Relaxed structures from a DFT study of these cases:
- a 2-atom Al cluster on Co(0001)
- a single Al adatom on Co(0001)
- a 3-atom Al cluster on Co(0001)
- a 4-atom Al cluster on Co(0001)
- a 5-atom Al cluster on Co(0001)
- a 6-atom Al cluster on Co(0001)

They can include metastable forms and reference structures, such as a clean host or a free molecule. Learned potentials proposed many of the starting structures, and made any amorphous part.

A slab (AlCo64, net moment 111.1 μB), relaxed in RPBE with the first 32 atoms held:
65
Lattice="10.0624 0 0 5.0312 8.7143 0 0 0 25.014" pbc="T T F"
Co 0 0 2.042
Co 2.516 0 2.042
Co 5.031 0 2.042
Co 7.547 0 2.042
Co 1.258 2.179 2.042
Co 3.773 2.179 2.042
Co 6.289 2.179 2.042
Co 8.804 2.179 2.042
Co 2.516 4.357 2.042
Co 5.031 4.357 2.042
Co 7.547 4.357 2.042
Co 10.062 4.357 2.042
Co 3.773 6.536 2.042
Co 6.289 6.536 2.042
Co 8.804 6.536 2.042
Co 11.32 6.536 2.042
Co 2.516 1.452 4.087
Co 5.031 1.452 4.087
Co 7.547 1.452 4.087
Co 10.062 1.452 4.087
Co 3.773 3.631 4.087
Co 6.289 3.631 4.087
Co 8.804 3.631 4.087
Co 11.32 3.631 4.087
Co 5.031 5.81 4.087
Co 7.547 5.81 4.087
Co 10.062 5.81 4.087
Co 12.578 5.81 4.087
Co 6.289 7.988 4.087
Co 8.804 7.988 4.087
Co 11.32 7.988 4.087
Co 13.836 7.988 4.087
Co 0.001 0.001 6.173
Co 2.514 0.003 6.177
Co 7.55 0.003 6.177
Co 1.259 2.176 6.177
Co 3.773 2.179 6.178
Co 6.291 2.178 6.177
Co 8.805 2.176 6.177
Co 5.032 4.359 6.178
Co 7.551 4.359 6.171
Co 10.063 4.356 6.173
Co 12.576 4.359 6.171
Co 3.777 6.538 6.177
Co 6.286 6.537 6.177
Co 8.804 6.537 6.174
Co 11.323 6.537 6.174
Co 10.063 8.712 6.172
Co 10.063 1.453 8.128
Co 3.745 3.647 8.149
Co 6.319 3.648 8.149
Co 8.806 3.631 8.135
Co 11.32 3.631 8.135
Co 7.547 5.811 8.135
Co 10.063 5.81 8.132
Co 12.578 5.811 8.135
Co 6.29 7.988 8.128
Co 8.805 7.988 8.135
Co 11.321 7.988 8.135
Co 13.836 7.988 8.128
Co 5.031 1.421 8.15
Co 2.53 1.461 8.155
Co 7.533 1.461 8.155
Co 5.032 5.793 8.156
Al 5.033 2.913 10.065

A slab (AlCo64, net moment 110.7 μB), relaxed in RPBE with the first 32 atoms held:
65
Lattice="10.0624 0 0 5.0312 8.7143 0 0 0 25.014" pbc="T T F"
Co 0 0 2.042
Co 2.516 0 2.042
Co 5.031 0 2.042
Co 7.547 0 2.042
Co 1.258 2.179 2.042
Co 3.773 2.179 2.042
Co 6.289 2.179 2.042
Co 8.804 2.179 2.042
Co 2.516 4.357 2.042
Co 5.031 4.357 2.042
Co 7.547 4.357 2.042
Co 10.062 4.357 2.042
Co 3.773 6.536 2.042
Co 6.289 6.536 2.042
Co 8.804 6.536 2.042
Co 11.32 6.536 2.042
Co 2.516 1.452 4.087
Co 5.031 1.452 4.087
Co 7.547 1.452 4.087
Co 10.062 1.452 4.087
Co 3.773 3.631 4.087
Co 6.289 3.631 4.087
Co 8.804 3.631 4.087
Co 11.32 3.631 4.087
Co 5.031 5.81 4.087
Co 7.547 5.81 4.087
Co 10.062 5.81 4.087
Co 12.578 5.81 4.087
Co 6.289 7.988 4.087
Co 8.804 7.988 4.087
Co 11.32 7.988 4.087
Co 13.836 7.988 4.087
Co 0.001 0.001 6.184
Co 2.515 0 6.171
Co 7.549 0 6.17
Co 1.254 2.173 6.166
Co 3.772 2.18 6.175
Co 6.292 2.18 6.175
Co 8.81 2.173 6.166
Co 2.519 4.364 6.166
Co 5.032 4.359 6.17
Co 7.544 4.365 6.166
Co 10.063 4.358 6.188
Co 3.774 6.536 6.184
Co 6.29 6.536 6.184
Co 8.797 6.536 6.166
Co 11.328 6.536 6.166
Co 10.063 8.712 6.175
Co 2.515 1.451 8.13
Co 5.031 1.453 8.128
Co 7.548 1.45 8.13
Co 3.775 3.632 8.13
Co 6.288 3.633 8.13
Co 8.769 3.61 8.138
Co 11.357 3.61 8.137
Co 5.031 5.808 8.136
Co 10.063 5.852 8.137
Co 6.29 7.989 8.136
Co 8.803 7.989 8.13
Co 11.323 7.989 8.13
Co 13.835 7.989 8.136
Co 10.063 1.473 8.159
Co 7.565 5.799 8.16
Co 12.56 5.799 8.16
Al 10.063 4.361 10.038

A slab (AlCo64, net moment 117.1 μB), relaxed in r2SCAN+rVV10 with the first 32 atoms held:
65
Lattice="9.8556 0 0 4.9278 8.5352 0 0 0 24.5" pbc="T T F"
Co 0 0 2
Co 2.464 0 2
Co 4.928 0 2
Co 7.392 0 2
Co 1.232 2.134 2
Co 3.695 2.134 2
Co 6.16 2.134 2
Co 8.623 2.134 2
Co 2.464 4.268 2
Co 4.928 4.268 2
Co 7.392 4.268 2
Co 9.855 4.268 2
Co 3.695 6.402 2
Co 6.16 6.402 2
Co 8.623 6.402 2
Co 11.087 6.402 2
Co 2.464 1.422 4.003
Co 4.928 1.422 4.003
Co 7.392 1.422 4.003
Co 9.855 1.422 4.003
Co 3.695 3.556 4.003
Co 6.16 3.556 4.003
Co 8.623 3.556 4.003
Co 11.087 3.556 4.003
Co 4.928 5.691 4.003
Co 7.392 5.691 4.003
Co 9.855 5.691 4.003
Co 12.32 5.691 4.003
Co 6.16 7.824 4.003
Co 8.623 7.824 4.003
Co 11.087 7.824 4.003
Co 13.552 7.824 4.003
Co 0 0 6.063
Co 2.461 0.003 6.072
Co 7.395 0.003 6.072
Co 1.234 2.13 6.072
Co 3.7 2.136 6.079
Co 6.157 2.136 6.079
Co 8.623 2.13 6.072
Co 4.928 4.264 6.079
Co 7.401 4.273 6.066
Co 9.856 4.266 6.069
Co 12.311 4.273 6.066
Co 3.701 6.403 6.072
Co 6.156 6.403 6.072
Co 8.622 6.403 6.069
Co 11.09 6.403 6.069
Co 9.856 8.525 6.066
Co 2.484 1.434 8.026
Co 4.928 1.382 8.019
Co 7.372 1.434 8.026
Co 9.856 1.425 7.984
Co 3.66 3.578 8.018
Co 6.196 3.578 8.018
Co 8.624 3.554 7.996
Co 11.088 3.554 7.996
Co 4.928 5.667 8.027
Co 7.389 5.691 7.996
Co 9.856 5.691 7.993
Co 12.323 5.691 7.996
Co 6.162 7.823 7.984
Co 8.622 7.826 7.996
Co 11.09 7.827 7.996
Co 13.55 7.823 7.984
Al 4.929 2.849 9.894

A slab (Al2Co64, net moment 110.5 μB), relaxed in RPBE with the first 32 atoms held:
66
Lattice="10.0624 0 0 5.0312 8.7143 0 0 0 25.014" pbc="T T F"
Co 0 0 2.042
Co 2.516 0 2.042
Co 5.031 0 2.042
Co 7.547 0 2.042
Co 1.258 2.179 2.042
Co 3.773 2.179 2.042
Co 6.289 2.179 2.042
Co 8.804 2.179 2.042
Co 2.516 4.357 2.042
Co 5.031 4.357 2.042
Co 7.547 4.357 2.042
Co 10.062 4.357 2.042
Co 3.773 6.536 2.042
Co 6.289 6.536 2.042
Co 8.804 6.536 2.042
Co 11.32 6.536 2.042
Co 2.516 1.452 4.087
Co 5.031 1.452 4.087
Co 7.547 1.452 4.087
Co 10.062 1.452 4.087
Co 3.773 3.631 4.087
Co 6.289 3.631 4.087
Co 8.804 3.631 4.087
Co 11.32 3.631 4.087
Co 5.031 5.81 4.087
Co 7.547 5.81 4.087
Co 10.062 5.81 4.087
Co 12.578 5.81 4.087
Co 6.289 7.988 4.087
Co 8.804 7.988 4.087
Co 11.32 7.988 4.087
Co 13.836 7.988 4.087
Co 0.006 0.004 6.165
Co 2.523 0.004 6.167
Co 5.028 0.003 6.171
Co 7.535 0.009 6.16
Co 1.265 2.183 6.167
Co 3.774 2.179 6.182
Co 6.291 2.182 6.188
Co 8.801 2.178 6.172
Co 2.517 4.354 6.172
Co 5.035 4.357 6.188
Co 7.547 4.357 6.175
Co 10.059 4.358 6.18
Co 3.775 6.521 6.16
Co 6.287 6.533 6.172
Co 8.804 6.533 6.18
Co 11.32 6.535 6.168
Co 5.036 1.45 8.142
Co 10.075 1.478 8.148
Co 3.774 3.637 8.143
Co 6.293 3.633 8.139
Co 8.806 3.627 8.137
Co 11.324 3.63 8.135
Co 7.544 5.813 8.137
Co 6.318 7.987 8.148
Co 8.805 7.992 8.135
Co 11.297 7.989 8.149
Co 13.828 7.983 8.093
Co 2.505 1.447 8.16
Co 7.562 1.438 8.169
Co 5.027 5.83 8.168
Co 10.075 5.817 8.153
Co 12.568 5.792 8.151
Al 12.644 7.314 10.102
Al 15.023 8.669 10.092

A slab (Al2Co64, net moment 110.7 μB), relaxed in RPBE with the first 32 atoms held:
66
Lattice="10.0624 0 0 5.0312 8.7143 0 0 0 25.014" pbc="T T F"
Co 0 0 2.042
Co 2.516 0 2.042
Co 5.031 0 2.042
Co 7.547 0 2.042
Co 1.258 2.179 2.042
Co 3.773 2.179 2.042
Co 6.289 2.179 2.042
Co 8.804 2.179 2.042
Co 2.516 4.357 2.042
Co 5.031 4.357 2.042
Co 7.547 4.357 2.042
Co 10.062 4.357 2.042
Co 3.773 6.536 2.042
Co 6.289 6.536 2.042
Co 8.804 6.536 2.042
Co 11.32 6.536 2.042
Co 2.516 1.452 4.087
Co 5.031 1.452 4.087
Co 7.547 1.452 4.087
Co 10.062 1.452 4.087
Co 3.773 3.631 4.087
Co 6.289 3.631 4.087
Co 8.804 3.631 4.087
Co 11.32 3.631 4.087
Co 5.031 5.81 4.087
Co 7.547 5.81 4.087
Co 10.062 5.81 4.087
Co 12.578 5.81 4.087
Co 6.289 7.988 4.087
Co 8.804 7.988 4.087
Co 11.32 7.988 4.087
Co 13.836 7.988 4.087
Co 0.009 0.004 6.166
Co 2.509 0.004 6.166
Co 5.025 0.001 6.165
Co 7.554 0.001 6.166
Co 3.776 2.181 6.179
Co 6.29 2.18 6.177
Co 8.804 2.181 6.179
Co 11.321 2.183 6.173
Co 2.519 4.355 6.176
Co 5.034 4.36 6.178
Co 7.545 4.36 6.178
Co 10.06 4.355 6.176
Co 3.776 6.534 6.171
Co 6.29 6.53 6.185
Co 8.804 6.534 6.171
Co 11.321 6.532 6.173
Co 2.515 1.454 8.138
Co 10.064 1.453 8.138
Co 3.773 3.629 8.134
Co 6.289 3.627 8.133
Co 8.806 3.628 8.134
Co 11.321 3.639 8.139
Co 6.29 7.989 8.139
Co 8.773 7.999 8.14
Co 11.32 8.015 8.13
Co 13.868 7.999 8.139
Co 5.029 1.438 8.154
Co 7.55 1.438 8.154
Co 5.019 5.816 8.156
Co 7.56 5.816 8.157
Co 10.062 5.795 8.153
Co 12.579 5.796 8.155
Al 9.979 7.414 10.12
Al 12.661 7.423 10.12

A slab (Al2Co64, net moment 115.7 μB), relaxed in r2SCAN+rVV10 with the first 32 atoms held:
66
Lattice="9.8556 0 0 4.9278 8.5352 0 0 0 24.5" pbc="T T F"
Co 0 0 2
Co 2.464 0 2
Co 4.928 0 2
Co 7.392 0 2
Co 1.232 2.134 2
Co 3.695 2.134 2
Co 6.16 2.134 2
Co 8.623 2.134 2
Co 2.464 4.268 2
Co 4.928 4.268 2
Co 7.392 4.268 2
Co 9.855 4.268 2
Co 3.695 6.402 2
Co 6.16 6.402 2
Co 8.623 6.402 2
Co 11.087 6.402 2
Co 2.464 1.422 4.003
Co 4.928 1.422 4.003
Co 7.392 1.422 4.003
Co 9.855 1.422 4.003
Co 3.695 3.556 4.003
Co 6.16 3.556 4.003
Co 8.623 3.556 4.003
Co 11.087 3.556 4.003
Co 4.928 5.691 4.003
Co 7.392 5.691 4.003
Co 9.855 5.691 4.003
Co 12.32 5.691 4.003
Co 6.16 7.824 4.003
Co 8.623 7.824 4.003
Co 11.087 7.824 4.003
Co 13.552 7.824 4.003
Co 0.008 0.002 6.067
Co 2.456 0.002 6.067
Co 3.699 2.134 6.074
Co 6.16 2.132 6.069
Co 8.621 2.134 6.074
Co 11.088 2.137 6.067
Co 2.469 4.262 6.07
Co 4.931 4.267 6.069
Co 7.389 4.267 6.069
Co 9.851 4.262 6.07
Co 3.697 6.397 6.069
Co 6.16 6.39 6.082
Co 8.623 6.398 6.069
Co 11.088 6.402 6.07
Co 9.847 8.533 6.063
Co 12.328 8.533 6.063
Co 2.463 1.417 7.998
Co 4.924 1.398 8.013
Co 7.396 1.398 8.013
Co 9.857 1.417 7.999
Co 6.16 3.542 7.985
Co 8.627 3.55 7.991
Co 3.693 3.55 7.99
Co 11.088 3.561 7.997
Co 4.913 5.694 8.016
Co 7.408 5.694 8.016
Co 9.865 5.672 8.021
Co 12.311 5.673 8.022
Co 6.16 7.82 8.001
Co 8.593 7.826 8.011
Co 11.088 7.842 7.997
Co 13.583 7.826 8.011
Al 9.776 7.266 9.98
Al 12.4 7.27 9.98

A slab (Al3Co64, net moment 110.1 μB), relaxed in RPBE with the first 32 atoms held:
67
Lattice="10.0624 0 0 5.0312 8.7143 0 0 0 25.014" pbc="T T F"
Co 0 0 2.042
Co 2.516 0 2.042
Co 5.031 0 2.042
Co 7.547 0 2.042
Co 1.258 2.179 2.042
Co 3.773 2.179 2.042
Co 6.289 2.179 2.042
Co 8.804 2.179 2.042
Co 2.516 4.357 2.042
Co 5.031 4.357 2.042
Co 7.547 4.357 2.042
Co 10.062 4.357 2.042
Co 3.773 6.536 2.042
Co 6.289 6.536 2.042
Co 8.804 6.536 2.042
Co 11.32 6.536 2.042
Co 2.516 1.452 4.087
Co 5.031 1.452 4.087
Co 7.547 1.452 4.087
Co 10.062 1.452 4.087
Co 3.773 3.631 4.087
Co 6.289 3.631 4.087
Co 8.804 3.631 4.087
Co 11.32 3.631 4.087
Co 5.031 5.81 4.087
Co 7.547 5.81 4.087
Co 10.062 5.81 4.087
Co 12.578 5.81 4.087
Co 6.289 7.988 4.087
Co 8.804 7.988 4.087
Co 11.32 7.988 4.087
Co 13.836 7.988 4.087
Co 0.005 0.003 6.163
Co 2.512 0.003 6.163
Co 5.025 0.002 6.165
Co 7.554 0.002 6.165
Co 1.259 2.174 6.163
Co 3.777 2.181 6.186
Co 6.29 2.179 6.177
Co 8.802 2.181 6.185
Co 2.515 4.351 6.165
Co 5.032 4.358 6.177
Co 7.548 4.358 6.178
Co 10.065 4.351 6.165
Co 3.779 6.541 6.165
Co 6.29 6.533 6.185
Co 8.801 6.541 6.165
Co 11.321 6.536 6.189
Co 2.516 1.453 8.14
Co 10.064 1.453 8.14
Co 6.29 3.631 8.128
Co 11.321 3.593 8.137
Co 6.29 7.989 8.14
Co 8.772 8.008 8.137
Co 13.87 8.008 8.137
Co 5.028 1.446 8.154
Co 7.551 1.446 8.154
Co 3.766 3.631 8.154
Co 8.813 3.632 8.154
Co 5.028 5.817 8.154
Co 7.551 5.817 8.154
Co 10.026 5.789 8.155
Co 12.616 5.789 8.155
Co 11.321 8.031 8.154
Al 11.321 4.956 10.12
Al 9.952 7.327 10.12
Al 12.69 7.328 10.12

A slab (Al3Co64, net moment 109.6 μB), relaxed in RPBE with the first 32 atoms held:
67
Lattice="10.0624 0 0 5.0312 8.7143 0 0 0 25.014" pbc="T T F"
Co 0 0 2.042
Co 2.516 0 2.042
Co 5.031 0 2.042
Co 7.547 0 2.042
Co 1.258 2.179 2.042
Co 3.773 2.179 2.042
Co 6.289 2.179 2.042
Co 8.804 2.179 2.042
Co 2.516 4.357 2.042
Co 5.031 4.357 2.042
Co 7.547 4.357 2.042
Co 10.062 4.357 2.042
Co 3.773 6.536 2.042
Co 6.289 6.536 2.042
Co 8.804 6.536 2.042
Co 11.32 6.536 2.042
Co 2.516 1.452 4.087
Co 5.031 1.452 4.087
Co 7.547 1.452 4.087
Co 10.062 1.452 4.087
Co 3.773 3.631 4.087
Co 6.289 3.631 4.087
Co 8.804 3.631 4.087
Co 11.32 3.631 4.087
Co 5.031 5.81 4.087
Co 7.547 5.81 4.087
Co 10.062 5.81 4.087
Co 12.578 5.81 4.087
Co 6.289 7.988 4.087
Co 8.804 7.988 4.087
Co 11.32 7.988 4.087
Co 13.836 7.988 4.087
Co 0.001 0 6.189
Co 2.503 0.008 6.161
Co 7.561 0.008 6.16
Co 1.259 2.179 6.189
Co 3.77 2.177 6.165
Co 6.294 2.177 6.165
Co 8.805 2.179 6.189
Co 10.063 4.342 6.16
Co 5.032 4.358 6.188
Co 7.551 4.355 6.165
Co 12.575 4.355 6.165
Co 6.289 6.541 6.165
Co 8.808 6.538 6.173
Co 11.319 6.538 6.173
Co 13.837 6.541 6.165
Co 10.063 8.712 6.173
Co 5.032 1.504 8.142
Co 10.063 1.453 8.139
Co 3.771 3.629 8.143
Co 6.293 3.629 8.142
Co 5.032 5.814 8.142
Co 7.503 5.784 8.142
Co 10.063 5.775 8.141
Co 12.623 5.784 8.142
Co 8.775 8.006 8.142
Co 11.351 8.006 8.141
Co 2.531 1.451 8.15
Co 7.532 1.45 8.15
Co 8.8 3.646 8.15
Co 11.326 3.646 8.15
Co 6.299 7.976 8.15
Co 13.827 7.976 8.15
Al 5.033 0.134 10.11
Al 8.69 6.468 10.11
Al 11.437 6.468 10.11

A slab (Al3Co64, net moment 115.5 μB), relaxed in r2SCAN+rVV10 with the first 32 atoms held:
67
Lattice="9.8556 0 0 4.9278 8.5352 0 0 0 24.5" pbc="T T F"
Co 0 0 2
Co 2.464 0 2
Co 4.928 0 2
Co 7.392 0 2
Co 1.232 2.134 2
Co 3.695 2.134 2
Co 6.16 2.134 2
Co 8.623 2.134 2
Co 2.464 4.268 2
Co 4.928 4.268 2
Co 7.392 4.268 2
Co 9.855 4.268 2
Co 3.695 6.402 2
Co 6.16 6.402 2
Co 8.623 6.402 2
Co 11.087 6.402 2
Co 2.464 1.422 4.003
Co 4.928 1.422 4.003
Co 7.392 1.422 4.003
Co 9.855 1.422 4.003
Co 3.695 3.556 4.003
Co 6.16 3.556 4.003
Co 8.623 3.556 4.003
Co 11.087 3.556 4.003
Co 4.928 5.691 4.003
Co 7.392 5.691 4.003
Co 9.855 5.691 4.003
Co 12.32 5.691 4.003
Co 6.16 7.824 4.003
Co 8.623 7.824 4.003
Co 11.087 7.824 4.003
Co 13.552 7.824 4.003
Co 0.006 0.004 6.062
Co 2.458 0.004 6.062
Co 4.922 0.002 6.066
Co 7.398 0.002 6.066
Co 1.232 2.127 6.062
Co 3.702 2.137 6.082
Co 6.16 2.133 6.073
Co 8.619 2.137 6.082
Co 2.463 4.261 6.066
Co 4.927 4.268 6.073
Co 7.393 4.268 6.073
Co 9.858 4.261 6.066
Co 3.701 6.406 6.066
Co 6.16 6.396 6.082
Co 8.619 6.406 6.066
Co 11.088 6.402 6.096
Co 2.462 1.421 8.003
Co 4.923 1.416 8.017
Co 7.398 1.416 8.017
Co 9.859 1.421 8.003
Co 11.088 3.522 8.002
Co 3.687 3.555 8.017
Co 6.16 3.557 7.984
Co 8.633 3.555 8.017
Co 4.925 5.699 8.017
Co 7.395 5.699 8.017
Co 9.819 5.669 8.033
Co 12.357 5.669 8.033
Co 6.16 7.827 8.003
Co 8.594 7.842 8.003
Co 13.582 7.842 8.003
Co 11.088 7.867 8.033
Al 11.088 4.846 9.983
Al 9.741 7.179 9.984
Al 12.435 7.179 9.984

A slab (Al4Co64, net moment 109.4 μB), relaxed in RPBE with the first 32 atoms held:
68
Lattice="10.0624 0 0 5.0312 8.7143 0 0 0 25.014" pbc="T T F"
Co 0 0 2.042
Co 2.516 0 2.042
Co 5.031 0 2.042
Co 7.547 0 2.042
Co 1.258 2.179 2.042
Co 3.773 2.179 2.042
Co 6.289 2.179 2.042
Co 8.804 2.179 2.042
Co 2.516 4.357 2.042
Co 5.031 4.357 2.042
Co 7.547 4.357 2.042
Co 10.062 4.357 2.042
Co 3.773 6.536 2.042
Co 6.289 6.536 2.042
Co 8.804 6.536 2.042
Co 11.32 6.536 2.042
Co 2.516 1.452 4.087
Co 5.031 1.452 4.087
Co 7.547 1.452 4.087
Co 10.062 1.452 4.087
Co 3.773 3.631 4.087
Co 6.289 3.631 4.087
Co 8.804 3.631 4.087
Co 11.32 3.631 4.087
Co 5.031 5.81 4.087
Co 7.547 5.81 4.087
Co 10.062 5.81 4.087
Co 12.578 5.81 4.087
Co 6.289 7.988 4.087
Co 8.804 7.988 4.087
Co 11.32 7.988 4.087
Co 13.836 7.988 4.087
Co 2.518 -0.001 6.186
Co 5.035 0.007 6.168
Co 3.779 2.183 6.162
Co 6.287 2.19 6.153
Co 8.799 2.183 6.171
Co 11.322 2.193 6.151
Co 5.025 4.362 6.194
Co 7.537 4.355 6.154
Co 10.066 4.358 6.179
Co 12.577 4.36 6.189
Co 6.289 6.53 6.162
Co 8.801 6.53 6.169
Co 11.319 6.537 6.178
Co 13.834 6.536 6.189
Co 12.58 8.712 6.179
Co 15.083 8.707 6.151
Co 10.077 1.445 8.097
Co 2.506 1.49 8.149
Co 5.062 1.473 8.13
Co 7.546 5.773 8.131
Co 12.572 5.814 8.134
Co 6.253 7.979 8.148
Co 7.507 1.452 8.158
Co 3.771 3.622 8.159
Co 6.294 3.629 8.153
Co 11.297 3.63 8.163
Co 8.786 3.666 8.159
Co 5.038 5.818 8.159
Co 10.054 5.806 8.156
Co 8.847 7.964 8.161
Co 11.319 7.997 8.156
Co 13.826 8.011 8.164
Al 3.854 0.817 10.109
Al 8.869 2.133 10.088
Al 7.509 7.149 10.109
Al 1.138 0.799 10.193

A slab (Al4Co64, net moment 109.5 μB), relaxed in RPBE with the first 32 atoms held:
68
Lattice="10.0624 0 0 5.0312 8.7143 0 0 0 25.014" pbc="T T F"
Co 0 0 2.042
Co 2.516 0 2.042
Co 5.031 0 2.042
Co 7.547 0 2.042
Co 1.258 2.179 2.042
Co 3.773 2.179 2.042
Co 6.289 2.179 2.042
Co 8.804 2.179 2.042
Co 2.516 4.357 2.042
Co 5.031 4.357 2.042
Co 7.547 4.357 2.042
Co 10.062 4.357 2.042
Co 3.773 6.536 2.042
Co 6.289 6.536 2.042
Co 8.804 6.536 2.042
Co 11.32 6.536 2.042
Co 2.516 1.452 4.087
Co 5.031 1.452 4.087
Co 7.547 1.452 4.087
Co 10.062 1.452 4.087
Co 3.773 3.631 4.087
Co 6.289 3.631 4.087
Co 8.804 3.631 4.087
Co 11.32 3.631 4.087
Co 5.031 5.81 4.087
Co 7.547 5.81 4.087
Co 10.062 5.81 4.087
Co 12.578 5.81 4.087
Co 6.289 7.988 4.087
Co 8.804 7.988 4.087
Co 11.32 7.988 4.087
Co 13.836 7.988 4.087
Co 0.007 0.003 6.179
Co 5.047 0.007 6.166
Co 7.556 0.006 6.173
Co 3.787 2.189 6.166
Co 6.299 2.185 6.17
Co 8.803 2.185 6.177
Co 11.306 2.193 6.161
Co 5.041 4.363 6.173
Co 7.552 4.353 6.177
Co 10.071 4.362 6.212
Co 12.576 4.357 6.176
Co 6.295 6.54 6.179
Co 8.81 6.516 6.161
Co 11.319 6.534 6.176
Co 13.833 6.534 6.185
Co 7.537 8.709 6.152
Co 2.508 1.458 8.089
Co 10.032 1.463 8.149
Co 3.786 3.677 8.149
Co 7.541 5.778 8.149
Co 12.577 5.809 8.146
Co 8.806 7.978 8.09
Co 11.366 7.976 8.149
Co 7.541 1.446 8.154
Co 5.048 1.462 8.176
Co 6.281 3.629 8.154
Co 8.804 3.631 8.152
Co 11.338 3.621 8.183
Co 5.045 5.815 8.155
Co 10.063 5.83 8.183
Co 6.282 7.984 8.198
Co 13.847 7.997 8.155
Al 1.268 0.863 10.14
Al 3.667 2.251 10.123
Al 7.67 7.205 10.14
Al 10.071 8.587 10.123

A slab (Al4Co64, net moment 110.4 μB), relaxed in RPBE with the first 32 atoms held:
68
Lattice="10.0624 0 0 5.0312 8.7143 0 0 0 25.014" pbc="T T F"
Co 0 0 2.042
Co 2.516 0 2.042
Co 5.031 0 2.042
Co 7.547 0 2.042
Co 1.258 2.179 2.042
Co 3.773 2.179 2.042
Co 6.289 2.179 2.042
Co 8.804 2.179 2.042
Co 2.516 4.357 2.042
Co 5.031 4.357 2.042
Co 7.547 4.357 2.042
Co 10.062 4.357 2.042
Co 3.773 6.536 2.042
Co 6.289 6.536 2.042
Co 8.804 6.536 2.042
Co 11.32 6.536 2.042
Co 2.516 1.452 4.087
Co 5.031 1.452 4.087
Co 7.547 1.452 4.087
Co 10.062 1.452 4.087
Co 3.773 3.631 4.087
Co 6.289 3.631 4.087
Co 8.804 3.631 4.087
Co 11.32 3.631 4.087
Co 5.031 5.81 4.087
Co 7.547 5.81 4.087
Co 10.062 5.81 4.087
Co 12.578 5.81 4.087
Co 6.289 7.988 4.087
Co 8.804 7.988 4.087
Co 11.32 7.988 4.087
Co 13.836 7.988 4.087
Co 0.007 0.005 6.155
Co 2.51 0.005 6.155
Co 5.034 0.003 6.173
Co 7.545 0.003 6.173
Co 1.259 2.172 6.155
Co 3.779 2.182 6.185
Co 6.29 2.18 6.186
Co 8.801 2.182 6.184
Co 2.52 4.359 6.173
Co 5.033 4.357 6.186
Co 7.547 4.357 6.186
Co 10.06 4.359 6.173
Co 3.776 6.533 6.173
Co 6.29 6.531 6.184
Co 8.805 6.533 6.173
Co 11.321 6.536 6.174
Co 2.515 1.452 8.14
Co 10.064 1.452 8.14
Co 6.29 3.631 8.136
Co 11.321 3.583 8.118
Co 6.29 7.99 8.14
Co 8.763 8.013 8.117
Co 13.879 8.012 8.117
Co 5.027 1.44 8.163
Co 7.552 1.44 8.163
Co 3.76 3.634 8.163
Co 8.818 3.634 8.163
Co 5.024 5.82 8.162
Co 7.557 5.82 8.163
Co 10.056 5.806 8.169
Co 12.587 5.807 8.169
Co 11.32 7.997 8.168
Al 11.326 4.8 10.137
Al 9.812 7.408 10.137
Al 12.823 7.413 10.137
Al 11.319 6.54 12.108

A slab (Al4Co64, net moment 109.9 μB), relaxed in RPBE with the first 32 atoms held:
68
Lattice="10.0624 0 0 5.0312 8.7143 0 0 0 25.014" pbc="T T F"
Co 0 0 2.042
Co 2.516 0 2.042
Co 5.031 0 2.042
Co 7.547 0 2.042
Co 1.258 2.179 2.042
Co 3.773 2.179 2.042
Co 6.289 2.179 2.042
Co 8.804 2.179 2.042
Co 2.516 4.357 2.042
Co 5.031 4.357 2.042
Co 7.547 4.357 2.042
Co 10.062 4.357 2.042
Co 3.773 6.536 2.042
Co 6.289 6.536 2.042
Co 8.804 6.536 2.042
Co 11.32 6.536 2.042
Co 2.516 1.452 4.087
Co 5.031 1.452 4.087
Co 7.547 1.452 4.087
Co 10.062 1.452 4.087
Co 3.773 3.631 4.087
Co 6.289 3.631 4.087
Co 8.804 3.631 4.087
Co 11.32 3.631 4.087
Co 5.031 5.81 4.087
Co 7.547 5.81 4.087
Co 10.062 5.81 4.087
Co 12.578 5.81 4.087
Co 6.289 7.988 4.087
Co 8.804 7.988 4.087
Co 11.32 7.988 4.087
Co 13.836 7.988 4.087
Co 0.001 0.002 6.196
Co 2.509 0.005 6.181
Co 5.032 0.005 6.169
Co 7.555 0.005 6.181
Co 1.258 2.179 6.195
Co 3.763 2.179 6.159
Co 6.301 2.179 6.159
Co 8.807 2.179 6.195
Co 2.51 4.349 6.159
Co 7.554 4.349 6.159
Co 10.063 4.35 6.181
Co 5.032 4.358 6.183
Co 3.779 6.546 6.159
Co 6.285 6.546 6.159
Co 8.802 6.534 6.17
Co 11.325 6.534 6.169
Co 5.032 1.509 8.112
Co 10.063 1.453 8.144
Co 3.77 3.629 8.14
Co 6.293 3.629 8.14
Co 5.032 5.815 8.141
Co 7.498 5.782 8.111
Co 12.627 5.781 8.112
Co 2.538 1.447 8.161
Co 7.526 1.447 8.161
Co 8.8 3.653 8.161
Co 11.326 3.652 8.161
Co 10.064 5.804 8.165
Co 6.305 7.973 8.161
Co 8.799 7.992 8.164
Co 11.326 7.992 8.163
Co 13.82 7.973 8.161
Al 5.03 0.295 10.129
Al 8.547 6.387 10.129
Al 11.581 6.394 10.129
Al 10.062 7.26 12.091
